Relaxed point defects in Ba2LuTaO6 (I4/m)

Each is one defect in a periodic cell, named by the atoms that it adds and removes. Nearby atoms may have rearranged, and its site needn't be the most stable one. Unless it was free, the lattice is the bulk crystal's, which may come from another functional.

One O vacancy (Ba12Lu6O35Ta6), relaxed in r2SCAN:
59
Lattice="8.8932 2.9644 -4.1926 -2.9644 8.8932 -4.1926 20.7508 14.822 -4.1926" pbc="T T T"
O 23.701 23.699 -10.609
O 20.761 20.74 -10.409
O 13.418 16.22 -8.459
O 16.216 16.221 -8.463
O 10.302 13.415 -8.412
Ta 14.82 14.821 -8.409
O 19.339 16.23 -8.413
O 22.157 16.233 -8.389
Lu 17.78 17.784 -8.411
Lu 23.711 17.786 -8.395
O 16.226 19.342 -8.423
O 19.34 19.334 -8.413
O 22.16 19.34 -8.416
O 25.262 19.339 -8.399
Ta 20.749 20.749 -8.407
O 19.336 22.16 -8.413
O 8.902 8.883 -6.418
O 8.905 14.829 -6.412
O 14.814 14.814 -6.404
O 20.739 14.821 -6.399
Ba 5.923 8.886 -6.313
Ba 11.855 8.892 -6.31
Ba 14.818 11.85 -6.304
Ba 8.897 11.858 -6.314
Ba 20.747 11.858 -6.31
Ba 11.846 14.824 -6.303
Ba 17.793 14.821 -6.299
Ba 23.711 14.821 -6.307
Ba 14.816 17.795 -6.303
Ba 20.748 17.784 -6.306
O 11.897 11.868 -6.21
O 17.769 11.901 -6.215
O 17.77 17.747 -6.216
O 4.527 10.455 -4.272
O 7.326 10.46 -4.273
O 7.338 4.515 -4.206
O 10.441 4.513 -4.2
Ta 5.923 5.926 -4.216
Ta 11.851 5.929 -4.211
O 1.41 7.339 -4.219
O 4.511 7.336 -4.233
O 7.33 7.341 -4.23
O 10.44 7.343 -4.202
O 13.262 7.342 -4.222
Lu 2.963 8.896 -4.219
Lu 8.888 8.895 -4.22
Lu 14.82 8.89 -4.22
O 10.449 10.447 -4.226
O 13.269 10.447 -4.201
O 16.372 10.447 -4.231
Ta 11.858 11.858 -4.212
Ta 17.781 11.861 -4.216
O 16.367 13.267 -4.204
O 19.194 13.272 -4.205
Lu 20.749 14.821 -4.201
O 5.912 5.946 -2.225
Ba 5.919 2.963 -2.118
Ba 8.889 5.936 -2.121
O 2.928 2.967 -2.01
